Relaxed structures: R-3m PdCoO2(0001) on Pm-3m Sc3InN(100)

15 cells of PdCoO2(0001) on 5 of Sc3InN(100), with [5-720] along [012]; the film is strained by +0.0% and −3.8% in the plane and +1.0% along its normal. The learned potential PET-MAD placed the film on the substrate, for up to three pairs of terminations. DFT then relaxed up to 6 Å on each side of the interface, with the rest of the substrate held and the rest of the film rigid, and the same atoms of each slab alone.

The interface (30 Co, 15 In, 15 N, 60 O, 30 Pd and 45 Sc atoms), relaxed in r2SCAN+rVV10:
195
Lattice="4.453 8.9061 0 -8.9061 4.453 0 0 0 38.4" pbc="T T F"
Sc -2.225 2.226 7.644
Sc -6.678 6.679 7.644
Sc -2.225 6.679 7.644
Sc 2.228 6.679 7.644
Sc -2.225 11.132 7.644
In -4.454 4.449 7.73
In -0.001 4.449 7.73
In -4.454 8.902 7.73
In -0.001 8.902 7.73
In 4.452 8.902 7.73
N -2.227 2.222 9.825
Sc 0.002 2.224 9.81
Sc -6.677 4.449 9.812
Sc -2.224 4.449 9.812
N -6.68 6.675 9.825
Sc -4.451 6.677 9.81
N -2.227 6.675 9.825
Sc 0.002 6.677 9.81
N 2.226 6.675 9.825
Sc -6.677 8.902 9.812
Sc -2.224 8.902 9.812
Sc 2.229 8.902 9.812
Sc -4.451 11.13 9.81
N -2.227 11.128 9.825
Sc 0.002 11.13 9.81
Sc -2.224 2.228 12.036
Sc -6.677 6.681 12.036
Sc -2.224 6.681 12.036
Sc 2.229 6.681 12.036
Sc -2.224 11.134 12.036
In -4.453 4.45 12.073
In 0 4.45 12.073
In -4.453 8.903 12.073
In 0 8.903 12.073
In -4.453 13.356 12.073
Sc -4.453 2.227 14.257
N -2.227 2.227 14.257
Sc 0 2.227 14.257
Sc -6.679 4.453 14.257
Sc -2.227 4.453 14.257
Sc 2.227 4.453 14.257
N -6.68 6.679 14.257
Sc -4.453 6.679 14.257
N -2.226 6.679 14.257
Sc 0 6.679 14.257
N 2.226 6.679 14.257
Sc -2.226 8.906 14.257
Sc 2.226 8.906 14.257
Sc -4.453 11.133 14.257
N -2.227 11.133 14.257
Sc -2.265 2.266 16.49
In -8.865 4.473 16.538
In 0.011 4.456 16.482
Sc 2.296 6.647 16.477
Sc -6.657 6.686 16.505
Sc -2.285 6.676 16.496
In -0.024 8.91 16.547
Sc -2.245 11.119 16.528
In -4.507 4.432 16.558
In -4.433 8.906 16.564
N -2.106 2.252 18.479
N -2.227 6.536 18.49
N -6.645 6.805 18.504
N 2.167 6.767 18.473
N -2.283 11.085 18.534
Sc 0.003 6.572 18.741
Sc 2.296 8.941 18.73
Sc 0.044 2.468 18.918
Sc -2.435 4.415 18.993
Sc -4.499 6.653 19.043
Sc -6.788 4.448 19.123
Sc -2.223 8.821 19.142
Sc -6.525 8.944 19.1
Sc -4.389 11.103 19.143
Sc -0.173 11.052 19.137
O -4.109 5.298 20.625
O -5.073 7.918 20.647
O -0.628 9.469 20.582
O -4.091 12.635 20.556
O -5.872 3.251 20.721
O 1.154 4.007 20.656
O -1.454 4.652 20.742
O 0.274 6.736 20.731
O 2.078 8.838 20.72
O -3.308 9.952 20.705
O -5.838 10.452 20.693
O -0.557 1.941 20.779
O -3.32 2.635 20.759
O -6.821 5.739 20.801
O -2.381 7.456 20.815
Co 1.466 5.627 21.745
Co 3.252 7.694 21.731
Co 0.57 8.328 21.737
Co -2.106 1.492 21.762
Co -0.313 3.547 21.792
Co -2.975 4.176 21.809
Co -5.616 4.75 21.82
Co -8.327 5.301 21.801
Co -1.208 6.264 21.776
Co -3.86 6.849 21.805
Co -6.556 7.379 21.763
Co -4.755 9.454 21.808
Co -0.32 11.018 21.831
Co -2.965 11.566 21.754
Co -2.091 8.94 21.86
O -0.028 5.15 22.731
O 1.757 7.211 22.704
O -6.29 8.968 22.731
O 3.503 9.262 22.726
O 0.848 9.893 22.732
O -4.477 11.065 22.723
O 0.858 2.432 22.757
O -1.814 3.064 22.756
O -4.45 3.669 22.79
O -7.136 4.213 22.753
O -2.695 5.76 22.759
O -5.366 6.334 22.761
O -0.9 7.837 22.754
O -3.582 8.399 22.802
O -1.819 10.525 22.784
Pd 1.762 7.211 24.744
Pd 0.861 2.449 24.766
Pd -1.804 3.063 24.768
Pd -4.465 3.663 24.782
Pd -7.145 4.236 24.767
Pd -0.021 5.144 24.756
Pd -2.691 5.748 24.771
Pd -5.368 6.33 24.771
Pd -0.905 7.823 24.767
Pd -3.581 8.407 24.786
Pd -6.269 8.985 24.757
Pd 3.527 9.279 24.754
Pd 0.863 9.892 24.758
Pd -1.809 10.503 24.782
Pd -4.478 11.069 24.754
O 0.871 2.469 26.756
O -1.801 3.063 26.756
O -4.473 3.656 26.756
O -7.145 4.25 26.756
O -0.02 5.141 26.756
O -2.692 5.734 26.756
O -5.364 6.328 26.756
O 1.761 7.219 26.756
O -0.911 7.812 26.756
O -3.582 8.406 26.756
O -6.254 9 26.756
O 3.542 9.297 26.756
O 0.871 9.891 26.756
O -1.801 10.484 26.756
O -4.473 11.078 26.756
Co -0.633 1.968 27.737
Co -3.305 2.561 27.737
Co -5.977 3.155 27.737
Co 1.148 4.046 27.737
Co -1.524 4.639 27.737
Co -4.196 5.233 27.737
Co -6.867 5.827 27.737
Co 2.929 6.124 27.737
Co 0.257 6.717 27.737
Co -2.414 7.311 27.737
Co -5.086 7.905 27.737
Co 2.039 8.796 27.737
Co -0.633 9.389 27.737
Co -3.305 9.983 27.737
Co -4.196 12.655 27.737
O -2.134 1.467 28.699
O -0.353 3.545 28.699
O -3.025 4.138 28.699
O -5.697 4.732 28.699
O -8.369 5.326 28.699
O 1.428 5.623 28.699
O -1.244 6.217 28.699
O -3.916 6.81 28.699
O -6.587 7.404 28.699
O 3.209 7.701 28.699
O 0.537 8.295 28.699
O -2.134 8.888 28.699
O -4.806 9.482 28.699
O -0.353 10.966 28.699
O -3.025 11.56 28.699
Pd -2.116 1.481 30.78
Pd -0.335 3.559 30.78
Pd -3.006 4.153 30.78
Pd -5.678 4.746 30.78
Pd -8.35 5.34 30.78
Pd 1.447 5.637 30.78
Pd -1.225 6.231 30.78
Pd -3.897 6.824 30.78
Pd -6.569 7.418 30.78
Pd 3.228 7.715 30.78
Pd 0.556 8.309 30.78
Pd -2.116 8.902 30.78
Pd -4.788 9.496 30.78
Pd -0.335 10.981 30.78
Pd -3.006 11.574 30.78

The strained slab of R-3m PdCoO2(0001) alone (30 Co, 60 O and 30 Pd atoms), relaxed in r2SCAN+rVV10:
120
Lattice="4.453 8.9061 0 -8.9061 4.453 0 0 0 23.04" pbc="T T F"
O -0.598 1.982 6.542
O -3.27 2.575 6.542
O -5.942 3.169 6.542
O 1.183 4.059 6.542
O -1.489 4.653 6.542
O -4.16 5.247 6.542
O -6.832 5.841 6.542
O 2.965 6.138 6.542
O 0.293 6.731 6.542
O -2.379 7.325 6.542
O -5.051 7.919 6.542
O 2.074 8.809 6.542
O -0.598 9.403 6.542
O -3.27 9.997 6.542
O -4.16 12.669 6.542
Co -2.096 1.482 7.443
Co -0.315 3.56 7.443
Co -2.986 4.154 7.443
Co -5.658 4.748 7.443
Co -8.33 5.342 7.443
Co 1.467 5.638 7.443
Co -1.205 6.232 7.443
Co -3.877 6.826 7.443
Co -6.549 7.42 7.443
Co 3.248 7.716 7.443
Co 0.576 8.31 7.443
Co -2.096 8.904 7.443
Co -4.768 9.498 7.443
Co -0.315 10.982 7.443
Co -2.986 11.576 7.443
O 0.855 2.466 8.455
O -1.817 3.059 8.455
O -4.489 3.653 8.455
O -7.161 4.247 8.455
O -0.036 5.138 8.455
O -2.708 5.731 8.455
O -5.38 6.325 8.455
O 1.745 7.215 8.455
O -0.927 7.809 8.455
O -3.599 8.403 8.455
O -6.27 8.997 8.455
O 3.526 9.294 8.455
O 0.854 9.887 8.455
O -1.817 10.481 8.455
O -4.489 11.075 8.455
Pd 0.859 2.466 10.434
Pd -1.813 3.059 10.434
Pd -4.484 3.653 10.434
Pd -7.156 4.247 10.434
Pd -0.031 5.137 10.434
Pd -2.703 5.731 10.434
Pd -5.375 6.325 10.434
Pd 1.75 7.215 10.434
Pd -0.922 7.809 10.434
Pd -3.594 8.403 10.434
Pd -6.266 8.997 10.434
Pd 3.531 9.293 10.434
Pd 0.859 9.887 10.434
Pd -1.813 10.481 10.434
Pd -4.484 11.075 10.434
O 0.863 2.467 12.438
O -1.809 3.06 12.438
O -4.481 3.654 12.438
O -7.153 4.248 12.438
O -0.028 5.139 12.438
O -2.7 5.732 12.438
O -5.371 6.326 12.438
O 1.753 7.217 12.438
O -0.918 7.81 12.438
O -3.59 8.404 12.438
O -6.262 8.998 12.438
O 3.535 9.295 12.438
O 0.863 9.888 12.438
O -1.809 10.482 12.438
O -4.481 11.076 12.438
Co -0.641 1.965 13.419
Co -3.313 2.559 13.419
Co -5.985 3.153 13.419
Co 1.14 4.043 13.419
Co -1.532 4.637 13.419
Co -4.204 5.231 13.419
Co -6.875 5.825 13.419
Co 2.921 6.122 13.419
Co 0.249 6.715 13.419
Co -2.422 7.309 13.419
Co -5.094 7.903 13.419
Co 2.031 8.793 13.419
Co -0.641 9.387 13.419
Co -3.313 9.981 13.419
Co -4.204 12.653 13.419
O -2.142 1.464 14.38
O -0.361 3.542 14.38
O -3.033 4.136 14.38
O -5.705 4.73 14.38
O -8.377 5.324 14.38
O 1.42 5.621 14.38
O -1.252 6.214 14.38
O -3.923 6.808 14.38
O -6.595 7.402 14.38
O 3.201 7.699 14.38
O 0.529 8.292 14.38
O -2.142 8.886 14.38
O -4.814 9.48 14.38
O -0.361 10.964 14.38
O -3.033 11.558 14.38
Pd -2.124 1.479 16.462
Pd -0.342 3.557 16.462
Pd -3.014 4.15 16.462
Pd -5.686 4.744 16.462
Pd -8.358 5.338 16.462
Pd 1.439 5.635 16.462
Pd -1.233 6.228 16.462
Pd -3.905 6.822 16.462
Pd -6.577 7.416 16.462
Pd 3.22 7.713 16.462
Pd 0.548 8.306 16.462
Pd -2.124 8.9 16.462
Pd -4.795 9.494 16.462
Pd -0.342 10.978 16.462
Pd -3.014 11.572 16.462

The interface (30 Co, 15 In, 15 N, 60 O, 30 Pd and 45 Sc atoms), relaxed in r2SCAN+rVV10:
195
Lattice="4.453 8.9061 0 -8.9061 4.453 0 0 0 38.4" pbc="T T F"
Sc -2.225 2.226 7.569
Sc -6.678 6.679 7.569
Sc -2.225 6.679 7.569
Sc 2.228 6.679 7.569
Sc -2.225 11.132 7.569
In -4.454 4.449 7.655
In -0.001 4.449 7.655
In -4.454 8.902 7.655
In -0.001 8.902 7.655
In 4.452 8.902 7.655
N -2.227 2.222 9.75
Sc 0.002 2.224 9.735
Sc -6.677 4.449 9.737
Sc -2.224 4.449 9.737
N -6.68 6.675 9.75
Sc -4.451 6.677 9.735
N -2.227 6.675 9.75
Sc 0.002 6.677 9.735
N 2.226 6.675 9.75
Sc -6.677 8.902 9.737
Sc -2.224 8.902 9.737
Sc 2.229 8.902 9.737
Sc -4.451 11.13 9.735
N -2.227 11.128 9.75
Sc 0.002 11.13 9.735
Sc -2.224 2.228 11.961
In -4.453 4.45 11.998
In 0 4.45 11.998
Sc -6.677 6.681 11.961
Sc -2.224 6.681 11.961
Sc 2.229 6.681 11.961
In -4.453 8.903 11.998
In 0 8.903 11.998
Sc -2.224 11.134 11.961
In -4.453 13.356 11.998
Sc -4.453 2.227 14.182
N -2.227 2.227 14.182
Sc 0 2.227 14.182
Sc -6.679 4.453 14.182
Sc -2.227 4.453 14.182
Sc 2.227 4.453 14.182
N -6.68 6.679 14.182
Sc -4.453 6.679 14.182
N -2.226 6.679 14.182
Sc 0 6.679 14.182
N 2.226 6.679 14.182
Sc -2.226 8.906 14.182
Sc 2.226 8.906 14.182
Sc -4.453 11.133 14.182
N -2.227 11.133 14.182
In -0.002 0.016 16.372
In -4.451 4.421 16.403
In 0.013 4.449 16.352
Sc -6.651 6.697 16.432
Sc -2.231 6.667 16.431
Sc 2.211 6.682 16.401
In -4.466 8.906 16.359
In -0.017 8.904 16.363
Sc -2.227 2.215 16.465
Sc -2.252 11.131 16.454
N -2.148 6.638 18.51
N 2.161 6.651 18.497
N -6.632 6.779 18.527
N -2.176 2.174 18.577
N -2.345 11.172 18.553
Sc 0.022 6.817 18.715
Sc -6.612 8.953 18.745
Sc 0.076 2.304 18.812
Sc -2.061 4.413 18.783
Sc -6.764 4.489 18.79
Sc -2.568 8.823 18.843
Sc 2.312 8.891 18.794
Sc -0.083 10.876 18.812
Sc -4.525 11.197 18.762
Sc -4.441 6.409 18.852
Pd -0.193 4.07 20.727
Pd -1.997 1.966 20.79
Pd 1.608 6.107 20.797
Pd -6.521 7.532 20.839
Pd 0.707 8.724 20.758
Pd -4.701 9.736 20.78
Pd -2.813 11.754 20.833
Pd -3.022 4.678 20.926
Pd -5.558 5.068 20.893
Pd -8.252 5.496 20.855
Pd -1.258 6.65 20.861
Pd 3.43 8.016 20.884
Pd -4.602 2.595 21.019
Pd -3.792 7.358 20.972
Pd -1.784 9.325 20.994
O -2.026 1.813 22.931
O 1.533 5.966 22.937
O -0.247 3.884 22.96
O -8.259 5.656 23.012
O -1.141 6.559 22.994
O -6.485 7.726 22.963
O 3.309 8.03 23.018
O 0.641 8.634 22.996
O -4.694 9.81 23
O -2.914 11.889 22.988
O -4.707 2.385 23.113
O -2.918 4.48 23.065
O -5.589 5.059 23.062
O -3.807 7.133 23.083
O -2.044 9.225 23.091
Co -0.859 0.705 23.974
Co 0.915 2.785 23.967
Co -1.734 3.381 23.976
Co -4.418 3.972 24.047
Co -7.101 4.568 24.003
Co 0.039 5.452 23.953
Co -2.632 6.047 24.026
Co -5.321 6.639 24.015
Co 1.811 7.534 23.973
Co -0.851 8.128 24.006
Co -3.543 8.723 24.033
Co -6.208 9.316 23.953
Co 0.934 10.197 23.998
Co -1.758 10.797 24.038
Co -4.431 11.389 23.984
O -0.574 2.281 24.964
O -3.222 2.868 24.99
O -5.937 3.477 25.001
O 1.197 4.365 24.953
O -1.44 4.944 24.977
O -4.14 5.563 25.005
O -6.834 6.145 24.981
O 2.974 6.426 24.964
O 0.318 7.019 24.967
O -2.353 7.631 24.999
O -5.065 8.232 24.981
O 2.102 9.097 24.972
O -0.564 9.7 24.999
O -3.275 10.307 24.993
O -4.16 12.972 24.975
Pd -0.576 2.285 26.978
Pd -3.247 2.879 26.978
Pd -5.919 3.473 26.978
Pd 1.206 4.363 26.978
Pd -1.466 4.957 26.978
Pd -4.138 5.551 26.978
Pd -6.81 6.145 26.978
Pd 2.987 6.441 26.978
Pd 0.315 7.035 26.978
Pd -2.357 7.629 26.978
Pd -5.029 8.223 26.978
Pd 2.096 9.113 26.978
Pd -0.576 9.707 26.978
Pd -3.247 10.301 26.978
Pd -4.138 12.973 26.978
O -0.569 2.29 28.94
O -3.241 2.884 28.94
O -5.912 3.478 28.94
O 1.212 4.368 28.94
O -1.459 4.962 28.94
O -4.131 5.556 28.94
O -6.803 6.15 28.94
O 2.994 6.447 28.94
O 0.322 7.04 28.94
O -2.35 7.634 28.94
O -5.022 8.228 28.94
O 2.103 9.118 28.94
O -0.569 9.712 28.94
O -3.241 10.306 28.94
O -4.131 12.978 28.94
Co -2.073 1.79 29.951
Co -4.745 2.383 29.951
Co -0.291 3.868 29.951
Co -2.963 4.461 29.951
Co -5.635 5.055 29.951
Co -8.307 5.649 29.951
Co 1.49 5.946 29.951
Co -1.182 6.539 29.951
Co -3.854 7.133 29.951
Co -6.526 7.727 29.951
Co 3.271 8.024 29.951
Co 0.599 8.617 29.951
Co -2.073 9.211 29.951
Co -4.745 9.805 29.951
Co -2.963 11.883 29.951
O -0.898 0.697 30.842
O 0.883 2.775 30.842
O -1.789 3.369 30.842
O -4.461 3.962 30.842
O -7.133 4.556 30.842
O -0.008 5.447 30.842
O -2.68 6.041 30.842
O -5.351 6.634 30.842
O 1.774 7.525 30.842
O -0.898 8.119 30.842
O -3.57 8.712 30.842
O -6.242 9.306 30.842
O 0.883 10.197 30.842
O -1.789 10.79 30.842
O -4.461 11.384 30.842

The strained slab of R-3m PdCoO2(0001) alone (30 Co, 60 O and 30 Pd atoms), relaxed in r2SCAN+rVV10:
120
Lattice="4.453 8.9061 0 -8.9061 4.453 0 0 0 23.04" pbc="T T F"
Pd -2.044 1.798 6.565
Pd -4.715 2.392 6.565
Pd -0.262 3.877 6.565
Pd -2.934 4.47 6.565
Pd -5.606 5.064 6.565
Pd -8.278 5.658 6.565
Pd 1.519 5.955 6.565
Pd -1.153 6.548 6.565
Pd -3.825 7.142 6.565
Pd -6.497 7.736 6.565
Pd 3.3 8.033 6.565
Pd 0.628 8.626 6.565
Pd -2.043 9.22 6.565
Pd -4.715 9.814 6.565
Pd -2.934 11.892 6.565
O -2.037 1.798 8.626
O -4.708 2.391 8.626
O -0.255 3.876 8.626
O -2.927 4.47 8.626
O -5.599 5.063 8.626
O -8.271 5.657 8.626
O 1.526 5.954 8.626
O -1.146 6.548 8.626
O -3.818 7.141 8.626
O -6.489 7.735 8.626
O 3.307 8.032 8.626
O 0.635 8.626 8.626
O -2.036 9.22 8.626
O -4.708 9.813 8.626
O -2.927 11.891 8.626
Co -0.867 0.703 9.606
Co 0.914 2.781 9.606
Co -1.757 3.375 9.606
Co -4.429 3.969 9.606
Co -7.101 4.562 9.606
Co 0.024 5.453 9.606
Co -2.648 6.047 9.606
Co -5.32 6.641 9.606
Co 1.805 7.531 9.606
Co -0.867 8.125 9.606
Co -3.538 8.719 9.606
Co -6.21 9.312 9.606
Co 0.914 10.203 9.606
Co -1.757 10.797 9.606
Co -4.429 11.39 9.606
O -0.588 2.281 10.593
O -3.26 2.874 10.593
O -5.931 3.468 10.593
O 1.193 4.359 10.593
O -1.479 4.952 10.593
O -4.15 5.546 10.593
O -6.822 6.14 10.593
O 2.975 6.437 10.593
O 0.303 7.031 10.593
O -2.369 7.624 10.593
O -5.041 8.218 10.593
O 2.084 9.108 10.593
O -0.588 9.702 10.593
O -3.26 10.296 10.593
O -4.15 12.968 10.593
Pd -0.584 2.282 12.596
Pd -3.256 2.876 12.596
Pd -5.928 3.47 12.596
Pd 1.197 4.36 12.596
Pd -1.475 4.954 12.596
Pd -4.146 5.548 12.596
Pd -6.818 6.141 12.596
Pd 2.978 6.438 12.596
Pd 0.307 7.032 12.596
Pd -2.365 7.626 12.596
Pd -5.037 8.22 12.596
Pd 2.088 9.11 12.596
Pd -0.584 9.704 12.596
Pd -3.256 10.298 12.596
Pd -4.147 12.97 12.596
O -0.577 2.287 14.559
O -3.249 2.881 14.559
O -5.921 3.475 14.559
O 1.204 4.365 14.559
O -1.468 4.959 14.559
O -4.14 5.553 14.559
O -6.812 6.146 14.559
O 2.985 6.443 14.559
O 0.313 7.037 14.559
O -2.359 7.631 14.559
O -5.03 8.225 14.559
O 2.095 9.115 14.559
O -0.577 9.709 14.559
O -3.249 10.303 14.559
O -4.14 12.975 14.559
Co 0.591 1.193 15.57
Co -2.081 1.786 15.57
Co -4.753 2.38 15.57
Co -0.3 3.865 15.57
Co -2.972 4.458 15.57
Co -5.644 5.052 15.57
Co 1.481 5.943 15.57
Co -1.191 6.536 15.57
Co -3.863 7.13 15.57
Co -6.534 7.724 15.57
Co 3.262 8.021 15.57
Co 0.591 8.614 15.57
Co -2.081 9.208 15.57
Co -4.753 9.802 15.57
Co -2.972 11.88 15.57
O -0.907 0.694 16.461
O 0.874 2.772 16.461
O -1.798 3.366 16.461
O -4.469 3.959 16.461
O -7.141 4.553 16.461
O -0.016 5.444 16.461
O -2.688 6.037 16.461
O -5.36 6.631 16.461
O 1.765 7.522 16.461
O -0.907 8.116 16.461
O -3.579 8.709 16.461
O -6.251 9.303 16.461
O 0.874 10.194 16.461
O -1.798 10.787 16.461
O -4.469 11.381 16.461

The interface (30 Co, 15 In, 15 N, 60 O, 30 Pd and 45 Sc atoms), relaxed in r2SCAN+rVV10:
195
Lattice="4.453 8.9061 0 -8.9061 4.453 0 0 0 38.4" pbc="T T F"
Sc -0.001 2.221 7.696
Sc -6.679 4.449 7.696
Sc -2.226 4.449 7.696
Sc -4.454 6.674 7.696
Sc -0.001 6.674 7.696
Sc -6.679 8.902 7.696
Sc -2.226 8.902 7.696
Sc 2.227 8.902 7.696
Sc -4.454 11.127 7.696
Sc -0.001 11.127 7.696
N -2.227 2.219 7.803
N -6.68 6.672 7.803
N -2.227 6.672 7.803
N 2.226 6.672 7.803
N -2.227 11.125 7.803
Sc -2.224 2.228 9.986
In -4.451 4.45 9.96
In 0.002 4.45 9.96
Sc -6.677 6.681 9.986
Sc -2.224 6.681 9.986
Sc 2.229 6.681 9.986
In -4.451 8.903 9.96
In 0.002 8.903 9.96
Sc -2.224 11.134 9.986
In -4.451 13.356 9.96
Sc -4.453 2.227 12.207
N -2.227 2.227 12.207
Sc 0 2.227 12.207
Sc -6.679 4.453 12.207
Sc -2.227 4.453 12.207
Sc 2.227 4.453 12.207
N -6.68 6.679 12.207
Sc -4.453 6.679 12.207
N -2.226 6.679 12.207
Sc 0 6.679 12.207
N 2.226 6.679 12.207
Sc -2.226 8.906 12.207
Sc 2.226 8.906 12.207
Sc -4.453 11.133 12.207
N -2.227 11.133 12.207
Sc -2.222 2.223 14.413
In -4.455 4.452 14.414
In 0.005 4.456 14.416
Sc -6.675 6.682 14.434
Sc -2.224 6.692 14.439
Sc 2.227 6.662 14.438
In -4.453 8.902 14.422
In 0.003 8.892 14.416
Sc -2.226 11.117 14.434
In -4.444 13.35 14.41
N -2.219 2.226 16.548
Sc 0.02 2.218 16.632
Sc -2.226 4.474 16.615
N -6.68 6.657 16.602
N -2.238 6.684 16.608
N 2.245 6.669 16.598
Sc 2.248 8.888 16.616
N -2.21 11.111 16.603
Sc -0.002 11.116 16.628
Sc -6.677 4.431 16.666
Sc 2.222 4.443 16.69
Sc -4.472 6.686 16.666
Sc 0.007 6.669 16.695
Sc -2.217 8.893 16.698
Sc -4.43 11.114 16.658
In -4.446 4.43 18.624
In 0.082 8.855 18.646
In -4.451 13.356 18.641
In -0.01 4.452 18.652
In -4.479 8.924 18.664
Sc -2.235 2.289 18.8
Sc -2.419 6.674 19.097
Sc 2.382 6.722 19.053
Sc -6.705 6.507 19.174
Sc -2.093 11.059 19.166
O 0.593 1.346 20.665
O -2.136 1.957 20.744
O -4.867 2.566 20.721
O -3.037 4.675 20.705
O -5.711 5.278 20.69
O 1.424 6.119 20.744
O -3.844 7.312 20.699
O -6.577 7.877 20.721
O 3.219 8.137 20.654
O -2.132 9.47 20.735
O -4.838 9.952 20.703
O -3.009 12.038 20.737
O -0.339 4.061 20.765
O -1.249 6.728 20.759
O 0.515 8.808 20.774
Co -0.957 0.857 21.732
Co -1.864 3.556 21.748
Co -4.53 11.54 21.744
Co 0.817 2.942 21.758
Co -4.536 4.152 21.756
Co -7.189 4.726 21.757
Co -0.075 5.625 21.778
Co -2.742 6.22 21.806
Co -5.392 6.811 21.758
Co 1.702 7.705 21.764
Co -0.973 8.318 21.776
Co -3.628 8.897 21.763
Co -6.309 9.462 21.761
Co 0.8 10.383 21.76
Co -1.856 10.977 21.838
O -0.69 2.433 22.716
O -3.369 3.064 22.72
O 1.093 4.518 22.74
O -1.569 5.111 22.746
O -4.246 5.715 22.744
O -6.906 6.304 22.722
O 2.876 6.595 22.722
O 0.201 7.216 22.744
O -5.126 8.38 22.733
O 1.999 9.289 22.719
O -4.25 13.124 22.712
O -6.023 3.663 22.76
O -2.468 7.814 22.753
O -0.673 9.877 22.76
O -3.381 10.462 22.756
Pd -0.679 2.441 24.731
Pd -3.353 3.053 24.734
Pd -6.02 3.648 24.75
Pd 1.101 4.522 24.741
Pd -1.564 5.117 24.744
Pd -4.238 5.718 24.744
Pd -6.908 6.306 24.734
Pd 2.882 6.6 24.734
Pd 0.213 7.207 24.743
Pd -2.459 7.803 24.747
Pd -5.13 8.385 24.739
Pd 2.001 9.281 24.733
Pd -3.359 10.464 24.748
Pd -4.242 13.132 24.731
Pd -0.671 9.875 24.751
O -0.671 2.449 26.732
O -3.342 3.043 26.732
O -6.014 3.637 26.732
O 1.111 4.527 26.732
O -1.561 5.121 26.732
O -4.233 5.715 26.732
O -6.905 6.309 26.732
O 2.892 6.605 26.732
O 0.22 7.199 26.732
O -2.452 7.793 26.732
O -5.124 8.386 26.732
O 2.001 9.277 26.732
O -0.671 9.871 26.732
O -3.342 10.465 26.732
O -4.233 13.136 26.732
Co 0.497 1.354 27.714
Co -2.175 1.948 27.714
Co -4.846 2.542 27.714
Co -0.393 4.026 27.714
Co -3.065 4.62 27.714
Co -5.737 5.213 27.714
Co 1.388 6.104 27.714
Co -1.284 6.698 27.714
Co -3.956 7.291 27.714
Co -6.628 7.885 27.714
Co 3.169 8.182 27.714
Co 0.497 8.776 27.714
Co -2.175 9.37 27.714
Co -4.846 9.963 27.714
Co -3.065 12.041 27.714
O -1.004 0.853 28.675
O 0.777 2.931 28.675
O -1.895 3.525 28.675
O -4.566 4.119 28.675
O -7.238 4.713 28.675
O -0.113 5.603 28.675
O -2.785 6.197 28.675
O -5.457 6.791 28.675
O 1.668 7.681 28.675
O -1.004 8.275 28.675
O -3.676 8.869 28.675
O -6.348 9.462 28.675
O 0.777 10.353 28.675
O -1.895 10.947 28.675
O -4.566 11.54 28.675
Pd -0.985 0.867 30.756
Pd 0.796 2.945 30.756
Pd -1.876 3.539 30.756
Pd -4.548 4.133 30.756
Pd -7.22 4.727 30.756
Pd -0.095 5.617 30.756
Pd -2.767 6.211 30.756
Pd -5.438 6.805 30.756
Pd 1.687 7.695 30.756
Pd -0.985 8.289 30.756
Pd -3.657 8.883 30.756
Pd -6.329 9.476 30.756
Pd 0.796 10.367 30.756
Pd -1.876 10.961 30.756
Pd -4.548 11.555 30.756
